Relaxed structures: Ca3BPO3

One point defect at a time was put into Ca3BPO3: B vacancy; P-on-B antisite; P interstitial. The perfect cell has 48 atoms. Its lattice was held, and the atoms relaxed.

A neutral B vacancy in Ca3BPO3 (P63/mmc), 48-atom cell, spin-polarized, relaxed in r2SCAN:
{"group": "P-62m", "cell": {"a": 8.75, "c": 11.869}, "sites": [["B", "2d", "1/3", "2/3", 0.5], ["B", "3f", 0, 0.667, 0], ["Ca", "2e", 0, 0, 0.1489], ["Ca", "3f", 0, 0.333, 0], ["Ca", "3g", 0, 0.3073, 0.5], ["Ca", "4h", "1/3", "2/3", 0.147], ["Ca", "6i", 0, 0.6636, 0.355], ["O", "3f", 0, 0.8232, 0], ["O", "3g", 0, 0.8375, 0.5], ["O", "6j", 0.1562, 0.667, 0], ["O", "6k", 0.1785, 0.669, 0.5], ["P", "6i", 0, 0.3353, 0.2471]]}

A neutral B vacancy in Ca3BPO3 (P63/mmc), 48-atom cell, spin-polarized, relaxed in PBEsol (doubtful):
{"group": "P-62m", "cell": {"a": 8.717, "c": 11.734}, "sites": [["B", "2c", "1/3", "2/3", 0], ["B", "3g", 0, 0.6671, 0.5], ["Ca", "2e", 0, 0, 0.3503], ["Ca", "3f", 0, 0.3044, 0], ["Ca", "3g", 0, 0.333, 0.5], ["Ca", "4h", "1/3", "2/3", 0.3523], ["Ca", "6i", 0, 0.663, 0.1449], ["O", "3f", 0, 0.8375, 0], ["O", "3g", 0, 0.8243, 0.5], ["O", "6j", 0.178, 0.6699, 0], ["O", "6k", 0.1572, 0.667, 0.5], ["P", "6i", 0, 0.3354, 0.2528]]}

A neutral P-on-B antisite in Ca3BPO3 (P63/mmc), 48-atom cell, relaxed in r2SCAN:
{"group": "P31m", "cell": {"a": 8.75, "c": 11.869}, "sites": [["B", "2b", "1/3", "2/3", 0.7524], ["B", "3c", 0, 0.6672, 0.2521], ["Ca", "1a", 0, 0, 0.1091], ["Ca", "1a", 0, 0, 0.4097], ["Ca", "2b", "1/3", "2/3", 0.1038], ["Ca", "2b", "1/3", "2/3", 0.397], ["Ca", "3c", 0, 0.3327, 0.2526], ["Ca", "3c", 0, 0.3421, 0.752], ["Ca", "3c", 0, 0.6604, 0.5985], ["Ca", "3c", 0, 0.6722, 0.8985], ["O", "3c", 0, 0.8233, 0.2564], ["O", "3c", 0, 0.8378, 0.7422], ["O", "6d", 0.1562, 0.6673, 0.2499], ["O", "6d", 0.1773, 0.667, 0.7523], ["P", "1a", 0, 0, 0.683], ["P", "3c", 0, 0.3318, 0.0009], ["P", "3c", 0, 0.3435, 0.501]]}

A neutral P-on-B antisite in Ca3BPO3 (P63/mmc), 48-atom cell, relaxed in PBEsol:
{"group": "P31m", "cell": {"a": 8.717, "c": 11.734}, "sites": [["B", "2b", "1/3", "2/3", 0.2474], ["B", "3c", 0, 0.6672, 0.7478], ["Ca", "1a", 0, 0, 0.5898], ["Ca", "1a", 0, 0, 0.8916], ["Ca", "2b", "1/3", "2/3", 0.6023], ["Ca", "2b", "1/3", "2/3", 0.8969], ["Ca", "3c", 0, 0.3325, 0.7475], ["Ca", "3c", 0, 0.3417, 0.2479], ["Ca", "3c", 0, 0.6599, 0.4021], ["Ca", "3c", 0, 0.6724, 0.1009], ["O", "3c", 0, 0.8242, 0.7437], ["O", "3c", 0, 0.8369, 0.2582], ["O", "6d", 0.1572, 0.6672, 0.7499], ["O", "6d", 0.1762, 0.6668, 0.2476], ["P", "1a", 0, 0, 0.3194], ["P", "3c", 0, 0.3318, 0.9989], ["P", "3c", 0, 0.3421, 0.4987]]}

A neutral P interstitial in Ca3BPO3 (P63/mmc), 48-atom cell, spin-polarized, relaxed in r2SCAN:
49
Lattice="0 8.7504 0 -7.578 4.3752 0 0 0 11.8694" pbc="T T T"
Ca -4.997 5.819 1.145
Ca -7.498 10.241 1.146
Ca -2.451 1.46 1.215
O -3.596 6.642 2.772
O -7.502 8.616 2.769
O -4.956 4.278 2.946
Ca -2.455 4.338 2.881
O -6.281 6.604 2.87
O -1.242 6.577 2.877
B -7.478 7.253 2.864
B -2.4 7.295 2.871
Ca -4.943 8.777 2.883
O -6.144 10.977 2.946
O -3.774 2.223 2.976
O -1.08 2.197 2.953
B -4.958 2.909 2.96
Ca -7.453 4.353 2.978
O -2.392 8.657 2.965
Ca -4.757 5.97 4.584
Ca -7.507 9.953 4.582
Ca -2.422 1.449 4.756
P -2.532 4.402 5.917
P -7.072 5.332 5.895
P -0.492 7.878 5.939
P -5.033 8.808 5.917
Ca -5.142 3.01 7.078
Ca -2.807 7.239 7.25
Ca -0.057 3.257 7.251
Ca -0.112 0.108 8.856
B -2.606 1.55 8.874
O -3.79 2.238 8.858
O -1.419 2.231 8.888
O -5.173 4.553 8.869
O -2.609 8.932 8.888
O -6.483 11.011 8.881
Ca -2.621 4.433 8.952
B -5.164 5.915 8.963
B -0.087 5.957 8.97
O -6.322 6.633 8.957
O -1.283 6.608 8.963
Ca -5.109 8.871 8.953
O -0.063 4.594 9.065
O -3.966 6.567 9.063
Ca -5.113 2.999 10.619
Ca -0.066 2.969 10.689
Ca -2.566 7.391 10.689
P -7.571 4.417 11.852
P -2.55 4.365 11.852
P -5.014 8.844 11.852

A neutral P interstitial in Ca3BPO3 (P63/mmc), 48-atom cell, spin-polarized, relaxed in PBEsol:
49
Lattice="0 8.7173 0 -7.5494 4.3587 0 0 0 11.7339" pbc="T T T"
Ca -5.032 5.8 1.146
Ca -7.538 10.233 1.1
Ca -2.492 1.444 1.154
O -7.536 8.611 2.686
O -1.182 2.23 2.823
Ca -2.527 4.367 2.83
O -6.337 6.589 2.809
O -3.685 6.609 2.839
B -7.535 7.243 2.769
Ca -4.995 8.728 2.826
O -3.835 2.245 2.855
B -5.035 2.908 2.892
O -1.318 6.554 2.853
B -2.483 7.268 2.889
O -6.203 10.915 2.851
O -5.05 4.278 2.963
O -2.465 8.637 2.967
Ca -7.53 13.05 2.993
Ca -7.534 9.899 4.495
Ca -2.571 1.557 4.608
Ca -4.942 5.924 4.595
P -7.514 5.439 5.699
P -4.995 8.76 5.849
P -2.54 4.4 5.851
P -0.021 7.722 5.999
Ca -4.965 2.885 7.091
Ca -2.594 7.236 7.105
Ca -0.002 3.262 7.204
Ca -0.005 0.111 8.706
O -5.068 4.522 8.732
O -2.484 8.882 8.736
B -2.501 1.534 8.807
O -3.701 2.197 8.844
O -1.334 2.246 8.848
B -5.052 5.891 8.81
O -6.218 6.604 8.846
Ca -2.541 4.431 8.873
B -0.001 5.917 8.93
O -3.851 6.553 8.86
O -1.2 6.568 8.889
Ca -5.008 8.792 8.869
O -6.354 10.932 8.875
O -7.547 8.908 9.014
Ca -5.044 2.998 10.545
Ca -7.548 7.285 10.599
Ca -2.503 7.36 10.553
P -7.543 4.4 11.716
P -2.566 4.395 11.718
P -4.969 8.764 11.715
